Relaxed structures: amorphous Si59B41 at 2.428 g/cm³

A learned potential made each cell by melting and quenching, and DFT then relaxed it at 0 K.

A cell of the glass, at a fixed density (B40Si58), relaxed in r2SCAN+rVV10:
98
Lattice="11.2128 0 0 0 11.2128 0 0 0 11.2128" pbc="T T T"
Si 9.139 6.826 0.069
Si 7.25 11.021 0.351
Si 0.947 3.943 0.529
Si 3.094 4.713 0.52
Si 6.015 6.745 0.504
Si 9.662 10.357 0.538
B 11.014 7.339 0.611
Si 8.34 2.935 0.866
Si 6.007 2.699 1.225
Si 1.359 1.782 1.353
B 10.529 8.719 1.496
B 5.685 10.508 1.454
B 7.816 6.54 1.566
Si 2.624 8.518 1.787
Si 11.146 5.673 1.853
Si 9.088 0.906 2.039
B 5.315 0.952 2.002
Si 8.918 4.874 1.99
B 0.664 7.702 2.104
Si 4.326 6.916 2.249
Si 3.368 1.176 2.474
B 3.501 5.076 2.492
B 6.447 6.2 2.507
Si 5.455 4.414 2.754
Si 6.664 9.414 2.751
B 7.601 7.517 2.945
Si 11.146 1.215 3.074
B 10.845 8.701 3.165
Si 2.846 10.262 3.337
B 5.927 7.552 3.44
B 0.013 7.046 3.669
Si 1.95 4.648 3.825
Si 7.94 11.045 3.798
Si 6.061 1.158 3.928
Si 0.598 10.355 3.881
Si 8.898 4.016 4.068
Si 9.207 7.937 4.137
Si 2.866 2.558 4.339
Si 11.148 3.181 4.449
Si 6.66 3.361 4.472
Si 9.892 5.851 4.96
Si 1.066 6.299 5.242
Si 5.617 8.11 5.316
Si 3.957 9.816 5.388
B 8.363 10.387 5.626
B 8.994 8.768 5.986
Si 5.289 0.483 6.053
B 3.061 2.151 6.215
B 7.23 9.006 6.169
Si 0.567 10.64 6.156
B 10.673 3.452 6.444
Si 4.824 6.038 6.399
Si 5.89 3.86 6.582
B 9.88 10.24 6.585
B 6.99 10.718 6.736
B 10.354 5.14 6.759
Si 2.208 9.136 6.767
B 1.688 7.23 6.872
B 8.64 0.256 6.988
B 4.606 2.28 6.969
B 2.946 6.086 6.991
Si 1.311 1.417 7.235
Si 9.001 2.303 7.173
B 8.151 8.034 7.409
B 7.601 3.858 7.633
B 9.749 8.786 7.64
B 3.058 2.577 7.838
B 0.289 4.313 7.771
Si 8.48 5.799 7.77
B 6.893 9.31 7.847
B 10.976 2.591 7.932
Si 2.266 4.494 8.028
Si 0.072 7.496 8.099
B 9.475 10.485 8.271
B 7.709 10.798 8.326
B 10.459 5.65 8.413
Si 4.647 6.681 8.692
B 8.39 9.198 8.735
Si 3.226 9.852 8.717
Si 5.274 8.899 8.897
Si 4.762 1.885 9.03
B 7.979 2.749 8.99
Si 2.705 0.864 9.128
B 9.755 2.248 9.23
B 7.741 4.491 9.315
Si 6.946 1.036 9.486
Si 10.888 3.999 9.733
Si 10.296 0.338 9.788
B 9.222 5.381 9.766
Si 2.681 6.04 9.863
Si 5.993 5.236 9.951
B 8.919 3.519 10.228
Si 0.949 7.638 10.205
Si 8.124 8.848 10.627
Si 4.732 3.469 10.695
Si 1.185 0.35 10.752
Si 2.233 9.444 10.829
Si 5.75 9.077 11.171

A cell of the glass, at a fixed density (B42Si60), relaxed in r2SCAN+rVV10:
102
Lattice="11.3522 0 0 0 11.3522 0 0 0 11.3522" pbc="T T T"
B 5.059 2.091 0.016
B 6.802 2.052 0.01
B 9.453 5.954 0.046
B 5.868 0.564 0.109
Si 9.698 3.951 0.346
B 4.368 6.021 0.413
B 7.411 8.081 0.367
Si 2.872 4.652 0.537
Si 9.639 0.436 0.636
Si 10.461 9.597 0.551
Si 11.22 2.252 0.85
B 8.419 6.918 0.992
B 10.005 6.995 1.333
Si 5.488 8.535 1.328
Si 1.16 8.769 1.31
Si 7.841 3.052 1.418
B 8.872 8.497 1.393
Si 4.012 2.841 1.643
Si 5.306 10.876 1.745
B 3.356 0.005 1.938
B 5.392 5.644 1.931
B 6.758 4.489 2.352
Si 1.801 5.266 2.472
Si 0.283 6.979 2.464
B 2.975 1.487 2.702
Si 8.643 1.241 2.776
Si 1.016 1.808 2.821
B 5.395 7.18 2.82
B 5.142 4.09 2.866
Si 2.399 9.887 2.855
Si 8.387 9.064 3.315
Si 3.927 5.742 3.448
Si 6.979 11.024 3.421
Si 8.051 5.308 3.721
Si 10.672 0.623 3.796
Si 3.879 8.257 3.77
Si 0.684 3.796 3.915
B 6.462 3.875 4.043
Si 6.926 7.371 4.073
Si 3.514 1.43 4.624
Si 7.324 2.092 4.643
B 4.952 4.535 4.699
Si 10.126 4.842 4.75
Si 11.178 6.996 4.809
Si 1.31 10.294 4.909
Si 9.867 8.902 5.096
Si 5.553 0.515 5.311
B 10.737 10.712 5.253
Si 4.784 9.693 5.476
Si 2.413 8.097 5.619
Si 6.45 5.486 5.678
B 2.528 0.185 5.857
Si 1.855 4.008 5.936
Si 4.043 3.292 5.961
Si 6.576 8.341 6.201
B 2.904 9.982 6.426
B 9.575 11.212 6.53
Si 8.541 1.671 6.644
Si 1.323 6.167 6.625
Si 9.928 3.673 6.835
Si 8.537 9.402 6.919
B 3.154 7.004 7.174
B 5.613 0.818 7.362
Si 1.997 0.859 7.643
B 5.036 2.456 7.588
Si 4.853 7.875 7.681
B 4.03 9.793 7.697
Si 0.856 3.039 7.785
B 2.732 8.7 7.812
B 6.858 1.833 7.908
Si 11.095 11.119 7.95
Si 7.152 5.002 8.039
B 4.052 1.088 8.335
B 9.131 4.72 8.278
B 4.954 10.968 8.422
B 6.208 3.305 8.627
Si 3.087 5.917 8.88
Si 0.799 6.739 8.869
Si 9 8.289 8.891
B 1.526 8.587 9.12
Si 10.864 1.66 9.168
Si 9.938 6.175 9.332
Si 4.261 2.758 9.513
B 6.578 6.252 9.542
B 5.557 7.647 9.513
B 7.357 2.359 9.607
Si 9.152 3.215 9.571
Si 10.998 9.41 9.564
Si 2.173 3.755 9.776
B 7.317 7.777 9.946
Si 6.095 10.523 9.967
B 4.746 6.238 10.106
B 4.467 0.614 10.192
Si 7.835 0.57 10.422
B 6.055 3.286 10.46
Si 1.373 1.555 10.593
B 6.082 8.729 10.743
Si 2.623 8.861 10.791
B 7.683 6.366 10.977
B 4.443 7.816 10.987
Si 6.121 5.085 11.311
Si 2.924 11.192 11.28

A cell of the glass, at a fixed density (B40Si58), relaxed in r2SCAN+rVV10:
98
Lattice="11.2128 0 0 0 11.2128 0 0 0 11.2128" pbc="T T T"
Si 10.375 1.207 0.267
Si 4.509 2.926 0.329
Si 8.29 9.231 0.344
Si 6.886 11.128 0.617
B 3.65 9.386 0.703
B 5.034 8.237 0.836
Si 9.757 5.59 0.955
B 3.341 7.616 0.982
Si 6.688 2.199 1.199
Si 5.607 5.189 1.195
B 0.778 5.547 1.158
Si 0.296 8.855 1.618
Si 1.891 0.752 1.796
B 2.364 8.839 1.839
B 4.742 6.884 1.88
Si 2.731 2.933 2.024
B 11.098 6.887 1.974
Si 5.248 10.099 2.023
B 3.179 10.398 2.079
B 1.117 4.285 2.333
Si 9.545 0.442 2.412
B 5.933 8.108 2.54
Si 8.139 8.113 2.516
B 8.923 4.771 2.724
B 1.213 5.991 2.812
Si 6.96 4.221 2.943
B 9.457 6.465 2.852
Si 10.499 3.523 3.042
B 10.648 10.014 3.039
B 0.311 0.462 3.1
Si 2.947 7.027 3.061
B 6.514 2.24 3.281
Si 4.469 2.563 3.644
B 11.031 6.508 3.745
B 8.956 9.677 3.663
B 10.399 1.678 3.792
Si 2.436 9.496 3.833
Si 6.227 0.364 3.997
B 0.498 4.891 4.024
B 9.851 5.236 4.188
B 0.637 10.404 4.285
Si 5.971 8.644 4.583
B 7.465 10.037 4.597
B 0.54 0.943 4.7
B 10.379 9.515 4.73
Si 5.411 4.479 4.78
B 7.202 1.942 4.989
Si 3.541 5.819 5.236
Si 3.958 0.936 5.335
Si 11.089 7.719 5.332
Si 9.111 1.638 5.381
Si 4.061 9.795 5.438
Si 1.708 4.351 5.626
B 8.892 10.137 5.62
B 7.557 0.197 5.74
Si 1.881 1.97 5.696
B 9.058 5.108 5.719
Si 10.946 10.866 6.193
Si 6.245 2.93 6.47
Si 7.239 5.184 6.585
Si 5.952 7.224 6.605
Si 9.541 6.78 6.808
Si 1.388 7.323 7.118
Si 9.253 3.762 7.223
Si 8.664 8.92 7.338
Si 4.762 1.475 7.444
Si 3.763 6.831 7.486
Si 6.467 11.071 7.458
Si 10.343 1.523 7.605
Si 3.378 9.223 7.676
Si 1.051 9.693 7.785
Si 1.463 1.853 8.045
B 7.387 3.691 8.031
Si 1.714 4.218 8.118
Si 6.491 8.842 8.205
Si 10.741 4.165 9.021
Si 9.829 6.327 9.035
B 7.516 2.533 9.435
Si 3.507 5.34 9.404
Si 0.635 7.396 9.43
Si 9.116 0.845 9.49
Si 9.484 9.702 9.507
Si 6.658 0.717 9.611
B 6.636 3.974 9.616
B 0.238 9.341 9.611
B 2.03 0.833 9.705
Si 4.032 1.346 9.723
B 1.412 10.513 9.934
Si 3.439 10.231 9.953
B 5.159 4.5 10.322
Si 6.466 8.223 10.525
Si 8.126 6.487 10.601
B 6.881 4.989 10.9
B 7.657 3.381 10.967
Si 9.702 3.428 11.011
Si 2.116 6.41 11.003
B 1.031 0.465 11.163
B 0.394 10.031 11.176

A cell of the glass, at a fixed density (B42Si60), relaxed in r2SCAN+rVV10:
102
Lattice="11.3522 0 0 0 11.3522 0 0 0 11.3522" pbc="T T T"
Si 1.661 0.083 0.102
B 5.947 2.056 0.241
B 1.873 3.891 0.257
B 4.94 0.577 0.44
Si 10.734 0.603 0.424
B 4.842 3.454 0.514
Si 4.857 7.333 0.502
Si 9.675 9.711 0.467
B 6.283 8.813 0.738
B 3.24 1.076 0.769
B 3.138 2.874 0.779
B 7.953 8.371 1.097
Si 10.024 2.735 1.169
Si 10.52 6.178 1.355
B 8.5 6.592 1.427
Si 0.417 4.182 1.658
B 5.928 1.085 1.821
B 5.88 2.929 1.814
B 4.262 0.47 2.073
B 4.164 3.352 2.142
Si 3.109 6.8 2.079
B 5.251 8.575 2.191
B 3.214 1.875 2.322
B 6.96 9.1 2.388
B 8.159 7.841 2.685
B 0.128 7.322 2.844
Si 9.987 8.635 2.849
Si 3.994 9.989 2.911
Si 6.92 11.059 2.948
B 4.894 1.971 2.952
Si 7.037 4.118 3.022
B 7.698 6.111 3.089
Si 9.025 2.936 3.214
B 1.799 7.915 3.165
Si 3.537 4.842 3.281
Si 6.274 7.5 3.587
Si 10.638 10.704 3.571
Si 8.818 0.74 3.698
Si 1.888 1.471 3.716
B 2.211 9.466 3.676
Si 1.233 4.703 3.862
B 1.201 10.953 3.983
B 0.972 6.732 4.236
B 10.683 7.233 4.437
Si 5.709 2.921 4.64
Si 9.056 6.077 4.646
Si 5.346 10.623 4.78
B 1.589 2.935 4.982
Si 10.026 3.981 5.021
B 2.064 8.24 5.102
B 1.932 10.141 5.32
Si 3.723 3.837 5.504
Si 10.25 8.97 5.504
B 0.248 10.588 5.478
Si 5.935 8.454 5.655
B 0.512 3.986 5.805
B 0.558 7.354 5.841
Si 3.43 0.115 5.94
Si 8.639 0.657 5.949
B 2.641 2.022 5.928
Si 3.714 7.678 6.216
B 0.85 9.064 6.317
B 0.882 2.358 6.444
Si 8.132 9.758 6.391
Si 6.902 2.106 6.482
Si 10.915 0.792 6.575
Si 8.138 5.913 6.802
Si 8.653 3.611 6.87
Si 3.273 5.504 7.106
Si 0.824 5.591 7.069
Si 6.244 6.875 7.826
Si 4.29 11.234 8.137
Si 1.905 2.18 8.161
Si 0.525 9.74 8.24
B 7.398 10.136 8.225
Si 4.538 8.482 8.337
B 10.497 11.239 8.365
Si 6.208 2.828 8.575
Si 5.088 4.964 8.618
B 8.902 10.696 8.591
B 5.799 10.105 8.793
Si 9.939 3.636 8.857
B 11.334 5.078 8.895
Si 4.073 2.018 9.048
Si 8.293 6.635 9.035
Si 2.13 11.261 9.054
Si 8.521 8.836 9.502
Si 10.973 1.436 9.551
Si 1.076 3.659 9.803
Si 7.582 0.251 9.892
Si 10.911 8.543 10.076
Si 3.32 7.69 10.197
B 7.104 2.153 10.313
Si 11.34 6.338 10.508
Si 1.691 9.309 10.657
Si 8.615 3.397 10.752
Si 5.748 10.338 10.81
B 4.234 2.021 11.021
Si 5.414 5.188 10.978
Si 7.744 5.56 11.148
B 7.665 9.413 11.159
Si 2.13 5.917 11.334

A cell of the glass, at a fixed density (B40Si58), relaxed in r2SCAN+rVV10:
98
Lattice="11.2128 0 0 0 11.2128 0 0 0 11.2128" pbc="T T T"
Si 2.813 1.086 0.019
Si 10.498 10.455 0.223
Si 4.692 8.238 0.473
B 3.093 4.382 0.639
B 11.193 6.161 0.615
Si 1.654 10.324 0.552
Si 5.971 2.736 0.722
B 9.644 7.112 0.67
Si 6.32 9.93 0.749
Si 8.206 2.041 0.77
Si 9.033 4.232 0.787
B 2.313 2.749 1.056
Si 10.502 1.343 1.289
B 10.95 4.479 1.327
Si 7.928 6.165 1.325
B 0.574 2.906 1.458
Si 9.364 8.95 1.662
B 2.812 5.437 2.016
B 3.253 3.683 2.269
Si 4.103 6.99 2.315
B 8.937 1.239 2.497
Si 0.749 5.92 2.531
B 7.509 9.586 2.47
B 1.749 2.814 2.782
Si 5.209 3.303 2.824
Si 1.761 10.145 2.864
B 0.337 3.927 2.956
B 7.386 6.132 3.245
B 2.094 4.475 3.352
B 5.63 6.478 3.474
Si 10.935 9.234 3.47
Si 7.653 0.14 3.633
B 6.126 4.867 3.82
Si 6.988 8.124 3.833
Si 1.387 1.105 3.857
Si 5.586 1.29 4.058
Si 3.344 8.796 4.088
Si 10.07 1.275 4.176
Si 10.755 7.07 4.254
B 8.612 6.871 4.475
Si 10.257 3.595 4.554
Si 8.103 4.84 4.723
B 5.116 7.6 4.666
B 4.914 5.758 5.044
Si 4.234 10.851 5.038
Si 2.916 5.127 5.078
Si 1.976 7.303 5.333
B 8.668 0.204 5.446
B 6.164 4.471 5.537
Si 10.673 10.434 5.465
B 7.959 7.942 5.797
Si 5.373 2.709 5.92
B 6.232 8.338 5.872
Si 2.558 1 5.972
B 8.514 6.356 6.223
B 5.063 7.137 6.37
B 3.415 2.723 6.458
Si 5.923 10.223 6.509
B 0.642 0.343 6.635
Si 8.893 9.542 6.573
Si 0.28 4.107 6.713
B 2.29 4.148 6.738
B 7.314 5.167 6.664
Si 10.524 6.319 6.693
B 5.61 5.558 6.788
Si 8.866 1.755 6.952
B 6.854 6.939 7.038
B 7.692 11.169 7.006
Si 3.265 7.505 7.274
B 10.783 1.48 7.416
B 1.988 11.178 7.72
Si 7.975 3.715 7.817
B 4.649 2.564 7.859
B 3.02 3.183 8.065
B 0.379 0.208 8.348
Si 2.628 5.489 8.374
Si 2.931 9.514 8.408
B 7.724 0.9 8.522
Si 4.843 4.5 8.455
B 8.391 10.386 8.531
Si 10.97 7.637 8.616
Si 5.1 10.187 8.636
Si 5.69 1.179 8.93
Si 10.348 9.94 8.925
Si 2.085 1.533 9.047
Si 11.201 3.509 9.083
Si 7.102 7.236 9.062
B 11.036 1.563 9.164
Si 9.173 4.462 9.66
Si 7.022 9.429 9.696
Si 9.215 6.854 9.912
Si 9.235 1.057 9.976
Si 1.299 6.716 10.159
Si 2.667 8.601 10.543
Si 4.877 4.492 10.796
Si 6.089 6.445 11.04
Si 1.195 4.251 11.085
Si 5.15 0.718 11.195

A cell of the glass, at a fixed density (B42Si60), relaxed in r2SCAN+rVV10:
102
Lattice="11.3522 0 0 0 11.3522 0 0 0 11.3522" pbc="T T T"
Si 6.548 5.364 0.213
Si 10.207 7.513 0.172
B 4.303 5.262 0.315
B 2.116 7.328 0.377
Si 1.688 9.381 0.361
Si 3.218 11.189 0.444
B 0.543 6.371 0.545
Si 8.887 11.143 0.605
Si 4.618 3.201 0.713
Si 2.553 2.084 0.987
B 0.852 3.48 0.999
Si 6.743 10.005 0.998
Si 8.413 2.029 1.184
B 3.551 6.61 1.196
Si 8.399 6.43 1.258
Si 10.755 2.193 1.57
B 0.276 5.014 1.596
Si 10.373 9.55 1.57
B 1.823 6.248 1.859
B 3.357 5.06 1.957
Si 4.933 11.151 2.083
B 0.902 10.02 2.171
B 1.75 4.398 2.312
Si 4.693 7.848 2.348
Si 7.434 8.201 2.364
Si 5.57 2.096 2.637
Si 9.783 5.08 2.607
B 9.159 3.001 2.898
B 7.552 2.203 3.147
Si 0.852 0.426 3.182
Si 2.445 2.249 3.354
B 6.149 6.935 3.404
Si 1.478 7.239 3.575
B 1.557 9.299 3.6
Si 4.413 4.615 3.69
Si 9.509 8.798 3.656
Si 10.708 2.194 3.92
B 6.293 5.354 3.903
Si 4.268 9.649 3.901
B 4.228 2.653 4.027
Si 0.945 3.876 4.136
Si 7.781 4.07 4.148
Si 10.613 6.768 4.126
B 4.831 7.536 4.364
Si 7.463 0.886 4.75
Si 3.231 6.317 4.925
B 1.12 10.568 4.875
B 2.556 9.541 5.04
Si 6.352 10.139 4.998
B 6.288 6.763 5.07
Si 7.698 8.181 5.241
Si 10.626 10.018 5.446
Si 3.904 1.875 5.831
Si 9.411 0.537 6.014
B 10.499 6.914 6.114
Si 2.529 11.307 6.138
B 5.081 7.154 6.165
Si 0.774 4.138 6.443
Si 8.582 4.058 6.376
Si 6.117 1.704 6.491
Si 2.384 8.072 6.504
Si 10.34 2.574 6.745
B 9.004 7.568 6.715
B 10.435 8.576 6.847
B 3.767 6.371 6.942
B 9.471 5.782 6.997
Si 5.694 9.191 7.003
B 0.512 7.537 7.159
Si 2.733 3.264 7.305
B 11.252 5.804 7.251
B 7.048 3.297 7.413
B 4.184 7.993 7.535
B 3.721 5.053 7.995
Si 8.405 0.25 8.137
B 7.053 1.674 8.202
Si 5.778 4.524 8.207
B 9.297 8.499 8.247
Si 8.448 6.712 8.494
B 11.111 8.495 8.506
Si 7.526 9.559 8.491
Si 2.337 11.209 8.51
B 10.184 5.692 8.681
B 0.263 6.765 8.715
Si 1.567 2.043 8.926
Si 10.613 2.226 9.049
B 3.935 3.788 8.961
B 6.928 2.969 9.192
Si 6.431 6.317 9.461
B 10.12 7.404 9.475
Si 4.666 7.803 9.512
Si 0.593 9.988 9.604
Si 4.339 0.126 9.77
Si 5.079 2.378 9.845
Si 10.031 0.114 9.854
Si 10.057 4.242 10.048
B 3.329 4.996 10.089
Si 1.54 6.092 10.093
Si 5.876 9.699 10.168
Si 1.952 3.577 10.584
B 3.506 6.652 10.743
Si 7.904 3.587 10.804
B 0.273 4.689 11.191
